Relaxed structures: Pnma GeS(100) on C2/m Al2O3(100)

4 cells of GeS(100) on 4 of Al2O3(100), with [01-1] along [010]; the film is strained by +4.0% and −1.4% in the plane and −0.3% along its normal. The learned potential PET-MAD placed the film on the substrate, for up to three pairs of terminations. DFT then relaxed up to 6 Å on each side of the interface, with the rest of the substrate held and the rest of the film rigid, and the same atoms of each slab alone.

The strained slab of Pnma GeS(100) alone (40 Ge and 40 S atoms), relaxed in r2SCAN+rVV10:
80
Lattice="-5.8057 0 0 -2.9028 -11.2194 0 0 0 38.4" pbc="T T F"
Ge -4.094 -9.449 7.319
Ge -1.915 -6.645 7.319
Ge -5.543 -3.841 7.319
Ge -3.367 -1.036 7.319
S -6.448 -9.871 7.615
S -4.27 -7.065 7.616
S -2.092 -4.26 7.617
S -5.722 -1.457 7.616
S -3.559 -9.86 9.642
S -7.187 -7.056 9.642
S -5.009 -4.251 9.642
S -2.832 -1.446 9.642
Ge -7.004 -9.444 9.944
Ge -4.827 -6.639 9.944
Ge -2.65 -3.833 9.945
Ge -0.473 -1.028 9.944
Ge -4.994 -8.748 12.627
Ge -2.817 -5.943 12.627
Ge -6.446 -3.138 12.627
Ge -4.269 -0.334 12.627
S -4.812 -11.14 12.927
S -2.635 -8.335 12.927
S -6.263 -5.53 12.927
S -4.086 -2.725 12.927
S -7.713 -11.139 14.973
S -5.536 -8.334 14.973
S -3.359 -5.529 14.973
S -1.182 -2.724 14.973
Ge -7.898 -8.747 15.273
Ge -5.721 -5.942 15.273
Ge -3.544 -3.138 15.273
Ge -1.366 -0.333 15.273
Ge -4.149 -9.439 17.869
Ge -1.972 -6.634 17.869
Ge -5.601 -3.829 17.869
Ge -3.423 -1.024 17.869
S -6.51 -9.854 18.175
S -4.332 -7.05 18.175
S -2.155 -4.245 18.175
S -5.784 -1.44 18.175
S -3.605 -9.851 20.212
S -7.234 -7.046 20.212
S -5.057 -4.241 20.212
S -2.88 -1.436 20.212
Ge -7.049 -9.437 20.517
Ge -4.872 -6.632 20.517
Ge -2.695 -3.827 20.517
Ge -0.518 -1.022 20.517
Ge -4.994 -8.748 23.113
Ge -2.817 -5.943 23.113
Ge -6.446 -3.138 23.113
Ge -4.269 -0.334 23.113
S -4.812 -11.14 23.413
S -2.635 -8.335 23.413
S -6.263 -5.53 23.413
S -4.086 -2.725 23.413
S -7.713 -11.139 25.459
S -5.536 -8.334 25.459
S -3.359 -5.529 25.459
S -1.182 -2.724 25.459
Ge -7.898 -8.747 25.759
Ge -5.721 -5.942 25.759
Ge -3.544 -3.138 25.759
Ge -1.366 -0.333 25.759
Ge -4.09 -9.457 28.471
Ge -1.913 -6.652 28.471
Ge -5.542 -3.848 28.471
Ge -3.365 -1.043 28.471
S -6.446 -9.876 28.791
S -4.269 -7.071 28.791
S -2.091 -4.266 28.791
S -5.72 -1.461 28.791
S -3.53 -9.886 30.782
S -7.158 -7.081 30.782
S -4.981 -4.276 30.782
S -2.804 -1.471 30.782
Ge -6.978 -9.466 31.112
Ge -4.801 -6.662 31.112
Ge -2.623 -3.857 31.112
Ge -0.446 -1.052 31.112
